Relaxed structures: Zn0.8125Cd0.1875S0.625Se0.375/Hg0.125Zn0.6875Mg0.1875Se on Zn0.8125Mg0.1875Se(001)

Each layer is strained to the substrate's lattice, and an alloy is one quasirandom cell.

Bulk Zn0.8125Cd0.1875S0.625Se0.375, strained in its (001) plane (3 Cd, 10 S, 6 Se and 13 Zn atoms), relaxed in r2SCAN+rVV10:
32
Lattice="8.0624 0 0 0 8.0624 0 0 0 10.7479" pbc="T T T"
Cd 8.046 4.06 0.586
Zn 4.058 4.063 0.721
Zn 7.97 8.042 0.661
Zn 4.118 8.044 0.77
Se 2.004 0.001 2.016
S 6.058 8.046 2.059
Se 2.088 4.031 2.156
Se 5.984 4.033 2.193
Zn 6.02 1.9 3.427
Zn 6.023 6.149 3.421
Zn 2.048 1.969 3.482
Zn 2.048 6.093 3.476
S 8.047 1.871 4.643
S 8.04 6.179 4.615
S 4.067 6.078 4.734
S 4.054 1.984 4.768
Cd 7.973 4.036 5.938
Zn 4.119 4.05 5.987
Zn 4.057 8.042 6.04
Zn 8.037 8.039 6.013
S 2.009 7.953 7.219
S 6.051 0 7.321
S 5.954 4.032 7.448
Se 2.101 4.138 7.355
Zn 6.064 1.976 8.634
Zn 6.072 6.089 8.642
Cd 1.99 1.91 8.715
Zn 1.982 6.161 8.707
S 8.04 6.189 9.946
S 7.918 1.882 10.045
Se 4.05 6.081 10.065
Se 4.158 2.002 10.16

Bulk Hg0.125Zn0.6875Mg0.1875Se, strained in its (001) plane (2 Hg, 3 Mg, 16 Se and 11 Zn atoms), relaxed in r2SCAN+rVV10:
32
Lattice="8.0624 0 0 0 8.0624 0 0 0 11.6848" pbc="T T T"
Zn 4.109 0.028 0.69
Zn 8.028 0.02 0.696
Hg 4.081 4.02 0.701
Zn 7.985 4.008 0.686
Se 2.036 8.013 1.987
Se 1.873 4.097 2.127
Se 6.07 0.012 2.192
Se 6.157 4.023 2.325
Hg 1.98 1.974 3.678
Zn 6.075 1.978 3.669
Mg 2.005 6.104 3.652
Zn 6.08 6.085 3.674
Se 4.09 6.101 5.11
Se 4.157 1.947 5.165
Se 8.02 6.061 5.188
Se 7.932 2.012 5.251
Mg 4.075 4.033 6.601
Zn 8.025 4.049 6.619
Zn 4.065 8.045 6.61
Zn 8.029 8.053 6.611
Se 2.006 0.037 7.963
Se 1.964 3.97 8.029
Se 6.103 4.044 8.133
Se 6.059 8.049 8.052
Zn 1.978 1.983 9.463
Zn 6.08 1.989 9.467
Mg 1.96 6.05 9.487
Zn 6.076 6.074 9.499
Se 4.038 1.908 10.814
Se 8.048 2.006 10.938
Se 4.085 6.177 10.87
Se 7.98 6.05 11.009

A superlattice of the two layers (4 Cd, 4 Hg, 4 Mg, 15 S, 33 Se and 36 Zn atoms), relaxed in r2SCAN:
96
Lattice="8.0624 0 0 0 8.0624 0 0 0 33.6601" pbc="T T T"
Zn 4.073 4.046 0.683
Cd 8.055 4.053 0.668
Zn 4.121 8.039 0.681
Zn 7.973 8.04 0.781
Se 2.052 8.051 2.027
S 6.013 8.047 2.076
Se 2.133 4.018 2.17
Se 5.957 4.012 2.216
Zn 6.016 6.137 3.431
Zn 6.013 1.886 3.466
Zn 2.08 1.951 3.501
Zn 2.079 6.081 3.49
S 0 1.864 4.648
S 8.051 6.173 4.611
S 4.061 1.979 4.808
S 4.078 6.072 4.766
Zn 4.121 4.049 6.014
Cd 7.985 4.032 5.953
Zn 8.041 8.031 6.022
Zn 4.059 8.036 6.068
S 2.01 7.954 7.24
S 6.057 8.059 7.341
Se 2.107 4.139 7.382
S 5.96 4.029 7.467
Cd 2.01 1.91 8.746
Zn 6.064 1.976 8.658
Zn 6.068 6.084 8.664
Zn 1.99 6.169 8.73
S 8.041 6.181 9.954
S 7.924 1.894 10.053
Se 4.05 6.092 10.105
Se 4.166 1.991 10.207
Cd 8.058 4.064 11.36
Zn 7.967 8.043 11.39
Zn 4.056 4.066 11.5
Zn 4.121 8.041 11.59
Se 1.955 0.012 12.788
S 6.109 8.05 12.839
Se 2.089 4.049 12.941
Se 5.99 4.049 12.959
Zn 6.074 1.922 14.19
Zn 6.074 6.147 14.208
Zn 1.99 1.98 14.253
Zn 1.989 6.118 14.259
S 4.057 1.869 15.416
S 4.057 6.223 15.414
S 8.035 2.016 15.517
S 8.033 6.071 15.517
Zn 4.082 0.016 16.824
Zn 8.034 0.015 16.784
Hg 4.098 4.044 16.753
Zn 8.01 4.044 16.763
Se 2.015 8.007 18.111
Se 1.899 4.109 18.2
Se 6.071 0.001 18.283
Se 6.17 4.036 18.39
Zn 6.077 1.984 19.732
Hg 1.984 1.994 19.761
Mg 1.993 6.09 19.754
Zn 6.079 6.08 19.756
Se 4.164 1.958 21.24
Se 4.087 6.095 21.191
Se 7.929 2.02 21.321
Se 8.013 6.052 21.273
Mg 4.062 4.035 22.682
Zn 8.02 4.044 22.704
Zn 4.07 8.047 22.671
Zn 8.029 8.058 22.672
Se 2.005 0.042 24.026
Se 1.956 3.98 24.109
Se 6.062 8.049 24.12
Se 6.094 4.042 24.202
Zn 1.969 1.984 25.529
Zn 6.078 1.989 25.536
Mg 1.949 6.067 25.556
Zn 6.077 6.071 25.566
Se 4.029 1.919 26.869
Se 4.078 6.159 26.919
Se 8.043 2.004 27.013
Se 7.977 6.047 27.083
Zn 4.088 0.022 28.396
Zn 7.987 4.006 28.449
Zn 8.005 0.016 28.46
Hg 4.059 4.019 28.462
Se 2.038 7.99 29.716
Se 6.013 0.014 29.923
Se 1.866 4.086 29.908
Se 6.147 4.019 30.073
Hg 2.034 1.933 31.42
Zn 6.033 1.974 31.412
Mg 2.026 6.109 31.408
Zn 6.037 6.087 31.405
Se 8.006 6.195 32.844
Se 7.934 1.872 32.919
Se 4.094 6.044 32.905
Se 4.155 2.01 32.973
